Relaxed structures from a DFT study of CF4 adsorbed on Mo(110)

They can include metastable forms and reference structures, such as a clean host or a free molecule. Learned potentials proposed many of the starting structures, and made any amorphous part.

A slab (CF4Mo64), relaxed in rev-vdW-DF2 with the first 32 atoms held:
69
Lattice="10.9074 0 0 -3.6358 10.2836 0 0 0 25" pbc="T T F"
Mo 0 0 6
Mo 2.727 0 6
Mo 5.454 0 6
Mo 8.181 0 6
Mo -0.909 2.571 6
Mo 1.818 2.571 6
Mo 4.545 2.571 6
Mo 7.272 2.571 6
Mo -1.818 5.142 6
Mo 0.909 5.142 6
Mo 3.636 5.142 6
Mo 6.363 5.142 6
Mo -2.727 7.713 6
Mo 0 7.713 6
Mo 2.727 7.713 6
Mo 5.454 7.713 6
Mo 0.909 1.285 8.226
Mo 3.636 1.285 8.226
Mo 6.363 1.285 8.226
Mo 9.089 1.285 8.226
Mo 0 3.856 8.226
Mo 2.727 3.856 8.226
Mo 5.454 3.856 8.226
Mo 8.181 3.856 8.226
Mo -0.909 6.427 8.226
Mo 1.818 6.427 8.226
Mo 4.545 6.427 8.226
Mo 7.272 6.427 8.226
Mo -1.818 8.998 8.226
Mo 0.909 8.998 8.226
Mo 3.636 8.998 8.226
Mo 6.363 8.998 8.226
Mo 0 0 10.463
Mo 2.726 0 10.464
Mo 5.454 0 10.464
Mo 8.181 0 10.463
Mo -0.909 2.571 10.463
Mo 1.818 2.571 10.463
Mo 4.545 2.571 10.464
Mo 7.272 2.571 10.464
Mo -1.817 5.142 10.463
Mo 0.91 5.141 10.462
Mo 3.636 5.142 10.463
Mo 6.363 5.142 10.464
Mo -2.727 7.713 10.463
Mo 0 7.712 10.463
Mo 2.727 7.713 10.463
Mo 5.453 7.713 10.463
Mo 0.909 1.286 12.598
Mo 3.636 1.286 12.598
Mo 6.363 1.285 12.599
Mo 9.09 1.285 12.599
Mo 0 3.855 12.598
Mo 2.727 3.857 12.599
Mo 5.454 3.857 12.599
Mo 8.181 3.856 12.598
Mo -0.907 6.426 12.596
Mo 1.819 6.427 12.598
Mo 4.544 6.427 12.598
Mo 7.27 6.427 12.598
Mo -1.818 8.999 12.597
Mo 0.91 8.998 12.597
Mo 3.636 8.998 12.599
Mo 6.362 8.999 12.597
F -0.994 6.601 16.217
F 7.74 6.753 16.341
F -1.949 8.563 16.28
C -2.012 7.304 16.724
F -1.936 7.298 18.056

A slab (CF4Mo64), relaxed in rev-vdW-DF2 with the first 32 atoms held:
69
Lattice="10.9074 0 0 -3.6358 10.2836 0 0 0 25" pbc="T T F"
Mo 0 0 6
Mo 2.727 0 6
Mo 5.454 0 6
Mo 8.181 0 6
Mo -0.909 2.571 6
Mo 1.818 2.571 6
Mo 4.545 2.571 6
Mo 7.272 2.571 6
Mo -1.818 5.142 6
Mo 0.909 5.142 6
Mo 3.636 5.142 6
Mo 6.363 5.142 6
Mo -2.727 7.713 6
Mo 0 7.713 6
Mo 2.727 7.713 6
Mo 5.454 7.713 6
Mo 0.909 1.285 8.226
Mo 3.636 1.285 8.226
Mo 6.363 1.285 8.226
Mo 9.089 1.285 8.226
Mo 0 3.856 8.226
Mo 2.727 3.856 8.226
Mo 5.454 3.856 8.226
Mo 8.181 3.856 8.226
Mo -0.909 6.427 8.226
Mo 1.818 6.427 8.226
Mo 4.545 6.427 8.226
Mo 7.272 6.427 8.226
Mo -1.818 8.998 8.226
Mo 0.909 8.998 8.226
Mo 3.636 8.998 8.226
Mo 6.363 8.998 8.226
Mo -0.001 0 10.462
Mo 2.726 0 10.463
Mo 5.454 -0.001 10.464
Mo 8.181 0 10.463
Mo -0.909 2.571 10.463
Mo 1.818 2.571 10.463
Mo 4.544 2.571 10.464
Mo 7.272 2.571 10.464
Mo -1.818 5.142 10.464
Mo 0.909 5.141 10.463
Mo 3.636 5.142 10.463
Mo 6.363 5.142 10.464
Mo -2.727 7.713 10.463
Mo 0 7.712 10.463
Mo 2.727 7.713 10.463
Mo 5.453 7.713 10.463
Mo 0.908 1.286 12.598
Mo 3.635 1.286 12.598
Mo 6.363 1.285 12.599
Mo 9.089 1.285 12.599
Mo 0 3.855 12.598
Mo 2.727 3.856 12.599
Mo 5.454 3.856 12.599
Mo 8.181 3.856 12.598
Mo -0.909 6.426 12.597
Mo 1.819 6.427 12.597
Mo 4.545 6.427 12.599
Mo 7.27 6.427 12.597
Mo -1.82 8.999 12.597
Mo 0.91 8.998 12.598
Mo 3.636 8.998 12.598
Mo 6.362 8.998 12.598
F -0.844 6.752 16.249
F -1.677 8.77 16.23
F 0.483 8.482 16.358
C -0.706 7.994 16.724
F -0.789 7.972 18.055

A slab (CF4Mo64), relaxed in rev-vdW-DF2 with the first 32 atoms held:
69
Lattice="10.9074 0 0 -3.6358 10.2836 0 0 0 25" pbc="T T F"
Mo 0 0 6
Mo 2.727 0 6
Mo 5.454 0 6
Mo 8.181 0 6
Mo -0.909 2.571 6
Mo 1.818 2.571 6
Mo 4.545 2.571 6
Mo 7.272 2.571 6
Mo -1.818 5.142 6
Mo 0.909 5.142 6
Mo 3.636 5.142 6
Mo 6.363 5.142 6
Mo -2.727 7.713 6
Mo 0 7.713 6
Mo 2.727 7.713 6
Mo 5.454 7.713 6
Mo 0.909 1.285 8.226
Mo 3.636 1.285 8.226
Mo 6.363 1.285 8.226
Mo 9.089 1.285 8.226
Mo 0 3.856 8.226
Mo 2.727 3.856 8.226
Mo 5.454 3.856 8.226
Mo 8.181 3.856 8.226
Mo -0.909 6.427 8.226
Mo 1.818 6.427 8.226
Mo 4.545 6.427 8.226
Mo 7.272 6.427 8.226
Mo -1.818 8.998 8.226
Mo 0.909 8.998 8.226
Mo 3.636 8.998 8.226
Mo 6.363 8.998 8.226
Mo 0 0 10.463
Mo 2.727 0.001 10.464
Mo 5.454 0 10.464
Mo 8.181 0 10.463
Mo -0.909 2.571 10.463
Mo 1.818 2.571 10.463
Mo 4.545 2.571 10.463
Mo 7.272 2.571 10.463
Mo -1.818 5.141 10.464
Mo 0.909 5.142 10.463
Mo 3.635 5.142 10.462
Mo 6.362 5.142 10.463
Mo -2.727 7.713 10.464
Mo 0 7.713 10.464
Mo 2.727 7.713 10.463
Mo 5.453 7.713 10.463
Mo 0.909 1.286 12.599
Mo 3.635 1.285 12.598
Mo 6.363 1.284 12.598
Mo 9.09 1.285 12.598
Mo 0.001 3.857 12.598
Mo 2.725 3.857 12.598
Mo 5.452 3.857 12.596
Mo 8.182 3.857 12.598
Mo -0.909 6.428 12.598
Mo 1.818 6.428 12.598
Mo 4.544 6.429 12.598
Mo 7.271 6.429 12.597
Mo -1.818 8.998 12.599
Mo 0.909 8.998 12.599
Mo 3.636 8.998 12.598
Mo 6.362 8.999 12.599
F 5.526 3.78 16.217
F 7.708 3.801 16.295
F 6.631 1.904 16.375
C 6.606 3.189 16.74
F 6.557 3.273 18.071

A slab (CF4Mo64), relaxed in rev-vdW-DF2 with the first 32 atoms held:
69
Lattice="10.9074 0 0 -3.6358 10.2836 0 0 0 25" pbc="T T F"
Mo 0 0 6
Mo 2.727 0 6
Mo 5.454 0 6
Mo 8.181 0 6
Mo -0.909 2.571 6
Mo 1.818 2.571 6
Mo 4.545 2.571 6
Mo 7.272 2.571 6
Mo -1.818 5.142 6
Mo 0.909 5.142 6
Mo 3.636 5.142 6
Mo 6.363 5.142 6
Mo -2.727 7.713 6
Mo 0 7.713 6
Mo 2.727 7.713 6
Mo 5.454 7.713 6
Mo 0.909 1.285 8.226
Mo 3.636 1.285 8.226
Mo 6.363 1.285 8.226
Mo 9.089 1.285 8.226
Mo 0 3.856 8.226
Mo 2.727 3.856 8.226
Mo 5.454 3.856 8.226
Mo 8.181 3.856 8.226
Mo -0.909 6.427 8.226
Mo 1.818 6.427 8.226
Mo 4.545 6.427 8.226
Mo 7.272 6.427 8.226
Mo -1.818 8.998 8.226
Mo 0.909 8.998 8.226
Mo 3.636 8.998 8.226
Mo 6.363 8.998 8.226
Mo 0 0 10.464
Mo 2.727 0 10.464
Mo 5.454 0 10.463
Mo 8.18 0 10.463
Mo -0.909 2.571 10.463
Mo 1.818 2.571 10.464
Mo 4.545 2.571 10.464
Mo 7.272 2.571 10.463
Mo -1.818 5.142 10.463
Mo 0.909 5.142 10.463
Mo 3.636 5.142 10.463
Mo 6.363 5.142 10.463
Mo -2.727 7.712 10.464
Mo 0 7.713 10.463
Mo 2.726 7.713 10.463
Mo 5.453 7.713 10.463
Mo 0.909 1.285 12.599
Mo 3.636 1.285 12.599
Mo 6.363 1.285 12.598
Mo 9.089 1.285 12.599
Mo 0 3.856 12.599
Mo 2.726 3.856 12.598
Mo 5.454 3.855 12.597
Mo 8.182 3.856 12.597
Mo -0.908 6.427 12.598
Mo 1.817 6.427 12.598
Mo 4.543 6.428 12.597
Mo 7.273 6.428 12.597
Mo -1.818 8.998 12.599
Mo 0.909 8.998 12.599
Mo 3.636 8.999 12.598
Mo 6.362 8.999 12.598
F 4.753 6.27 16.232
F 5.677 4.293 16.299
F 6.927 6.082 16.299
C 5.773 5.557 16.722
F 5.734 5.584 18.055

A slab (CF4Mo64), relaxed in rev-vdW-DF2 with the first 32 atoms held:
69
Lattice="10.9074 0 0 -3.6358 10.2836 0 0 0 25" pbc="T T F"
Mo 0 0 6
Mo 2.727 0 6
Mo 5.454 0 6
Mo 8.181 0 6
Mo -0.909 2.571 6
Mo 1.818 2.571 6
Mo 4.545 2.571 6
Mo 7.272 2.571 6
Mo -1.818 5.142 6
Mo 0.909 5.142 6
Mo 3.636 5.142 6
Mo 6.363 5.142 6
Mo -2.727 7.713 6
Mo 0 7.713 6
Mo 2.727 7.713 6
Mo 5.454 7.713 6
Mo 0.909 1.285 8.226
Mo 3.636 1.285 8.226
Mo 6.363 1.285 8.226
Mo 9.089 1.285 8.226
Mo 0 3.856 8.226
Mo 2.727 3.856 8.226
Mo 5.454 3.856 8.226
Mo 8.181 3.856 8.226
Mo -0.909 6.427 8.226
Mo 1.818 6.427 8.226
Mo 4.545 6.427 8.226
Mo 7.272 6.427 8.226
Mo -1.818 8.998 8.226
Mo 0.909 8.998 8.226
Mo 3.636 8.998 8.226
Mo 6.363 8.998 8.226
Mo 0 0 10.464
Mo 2.727 0 10.463
Mo 5.453 0 10.463
Mo 8.18 0 10.464
Mo -0.909 2.571 10.464
Mo 1.818 2.571 10.464
Mo 4.545 2.571 10.463
Mo 7.272 2.571 10.463
Mo -1.818 5.142 10.463
Mo 0.909 5.142 10.464
Mo 3.636 5.142 10.463
Mo 6.363 5.141 10.463
Mo -2.727 7.713 10.463
Mo -0.001 7.713 10.463
Mo 2.727 7.713 10.463
Mo 5.454 7.712 10.463
Mo 0.909 1.285 12.599
Mo 3.636 1.285 12.599
Mo 6.362 1.286 12.598
Mo 9.089 1.286 12.599
Mo 0 3.856 12.599
Mo 2.727 3.855 12.598
Mo 5.454 3.855 12.598
Mo 8.18 3.857 12.599
Mo -0.91 6.427 12.598
Mo 1.816 6.427 12.597
Mo 4.546 6.426 12.597
Mo 7.273 6.427 12.598
Mo -1.818 8.998 12.599
Mo 0.908 8.999 12.597
Mo 3.635 8.999 12.597
Mo 6.364 8.998 12.598
F 4.32 6.556 16.226
F 2.147 6.753 16.3
F 3.406 8.536 16.316
C 3.304 7.268 16.726
F 3.346 7.227 18.059
